Relaxed surfaces of CuLi2I3 (Cmc21)

Miller indices refer to the conventional cell with roughly a = 13.2 Å, b = 7.6 Å, c = 7.2 Å. A slab's termination, or an adsorbate's site, needn't be the most stable one. Unless it was free, the lattice is the bulk crystal's, which may come from another functional.

A (100) slab (4 Cu, 12 I and 8 Li atoms), relaxed in r2SCAN+rVV10 with the first 8 atoms held:
24
Lattice="7.1831 0 0 0 7.6221 0 0 0 25.3718" pbc="T T F"
Li 3.573 1.284 11.565
I 6.312 1.319 11.627
I 2.72 6.303 11.627
Li 7.165 6.338 11.565
Cu 0.003 2.579 13.745
I 2.601 2.637 13.745
Cu 3.595 5.043 13.745
I 6.193 4.985 13.745
I 6.232 1.225 7.015
I 2.641 6.397 7.015
Cu 3.876 0.82 7.79
Cu 0.285 6.802 7.79
I 2.713 2.518 9.278
Li 7.138 2.462 9.25
I 6.305 5.104 9.278
Li 3.546 5.16 9.25
I 6.287 1.331 15.856
I 2.696 6.291 15.856
Li 3.522 1.298 15.991
Li 7.113 6.324 15.991
Li 0.235 2.885 17.784
Li 3.827 4.737 17.784
I 2.78 2.354 18.367
I 6.371 5.268 18.367

A (110) slab (4 Cu, 12 I and 8 Li atoms), relaxed in r2SCAN+rVV10:
24
Lattice="7.1831 0 0 0 7.6259 0 0 0 25.4495" pbc="T T F"
I 2.564 7.157 7.011
I 6.349 4.417 7.053
Li 3.772 4.859 7.635
Cu 0.264 6.541 7.829
Li 3.468 0.605 9.319
Li 7.108 3.185 9.343
I 6.243 0.549 9.367
I 2.677 3.231 9.524
I 2.674 6.901 11.602
Cu 3.556 4.436 11.679
I 6.157 4.37 11.67
Li 7.114 6.944 11.663
Li 3.522 0.689 13.786
I 6.266 0.732 13.847
Cu 7.148 3.197 13.77
I 2.565 3.264 13.78
I 6.268 4.403 15.925
Li 3.516 4.449 16.106
Li 7.06 7.029 16.131
I 2.651 7.085 16.082
Cu 3.855 1.093 17.62
Li 0.18 2.775 17.814
I 6.155 0.476 18.438
I 2.757 3.217 18.397

A (100) slab (4 Cu, 12 I and 8 Li atoms), relaxed in r2SCAN+rVV10:
24
Lattice="7.1831 0 0 0 7.6221 0 0 0 25.2451" pbc="T T F"
I 2.764 2.363 7.018
I 6.355 5.259 7.018
Li 0.214 2.874 7.63
Li 3.806 4.748 7.63
Cu 3.526 1.282 9.233
Cu 7.118 6.341 9.233
I 6.143 1.164 9.347
I 2.552 6.458 9.347
I 2.649 2.514 11.385
I 6.241 5.108 11.385
Li 7.086 2.496 11.552
Li 3.495 5.126 11.552
Li 3.495 1.315 13.693
Li 7.086 6.307 13.693
I 6.241 1.297 13.86
I 2.649 6.325 13.86
I 2.552 2.647 15.898
I 6.143 4.975 15.898
Cu 7.118 2.529 16.012
Cu 3.526 5.093 16.012
Li 3.806 0.937 17.615
Li 0.214 6.685 17.615
I 6.355 1.448 18.227
I 2.764 6.174 18.227

A (310) slab (6 Cu, 18 I and 12 Li atoms), relaxed in r2SCAN+rVV10:
36
Lattice="7.1831 0 0 0 13.204 0 0 0 23.3696" pbc="T T F"
I 6.401 12.1 6.953
I 6.423 3.375 7.084
I 6.187 7.604 7.135
Li 3.88 12.099 7.673
Li 3.887 3.4 7.778
Cu 3.876 7.679 8.046
Li 7.074 1.087 8.399
Cu 7.008 5.514 8.406
Li 7.018 9.879 8.374
I 2.502 5.602 8.516
I 2.638 9.845 8.511
I 2.678 1.122 8.626
I 6.205 5.485 10.904
I 6.149 1.005 11.037
I 6.243 10.003 11.042
Cu 3.55 1.078 11.107
Li 3.466 5.518 11.101
Li 3.501 9.94 11.131
Li 7.093 3.273 12.239
I 2.652 3.21 12.328
Li 7.057 7.694 12.269
Cu 7.141 12.135 12.263
I 2.558 12.208 12.333
I 2.614 7.727 12.465
I 6.27 12.09 14.743
I 6.229 3.368 14.859
I 6.094 7.611 14.853
Li 3.426 3.334 14.996
Cu 3.416 7.699 14.963
Li 3.482 12.126 14.97
Cu 0.285 5.534 15.323
Li 0.295 9.813 15.592
Li 0.289 1.114 15.697
I 2.595 5.608 16.234
I 2.831 9.838 16.286
I 2.81 1.112 16.416

A (010) slab (6 Cu, 18 I and 12 Li atoms), relaxed in r2SCAN+rVV10:
36
Lattice="7.1831 0 0 0 13.2106 0 0 0 23.3643" pbc="T T F"
I 2.619 0 6.95
I 2.809 4.475 7.086
I 2.809 8.736 7.086
Li 0.28 4.43 7.8
Li 0.28 8.781 7.8
Cu 0.367 0 7.997
Li 3.442 2.16 8.365
Cu 3.417 6.605 8.42
Li 3.442 11.05 8.365
I 6.249 2.117 8.526
I 6.249 11.093 8.526
I 6.091 6.605 8.626
I 2.514 6.605 10.876
I 2.65 2.109 11.036
Cu 7.098 6.605 11.034
I 2.65 11.102 11.036
Li 7.09 2.177 11.155
Li 7.09 11.034 11.155
Li 3.498 4.429 12.209
Li 3.498 8.782 12.209
Cu 3.506 0 12.331
I 6.241 4.496 12.329
I 6.241 8.714 12.329
I 6.105 0 12.489
I 2.499 0 14.738
I 2.658 4.488 14.838
I 2.658 8.723 14.838
Cu 7.008 0 14.945
Li 7.034 4.445 14.999
Li 7.034 8.765 14.999
Cu 3.958 6.605 15.367
Li 3.872 2.175 15.564
Li 3.872 11.035 15.564
I 6.401 2.131 16.278
I 6.401 11.08 16.278
I 6.21 6.605 16.414
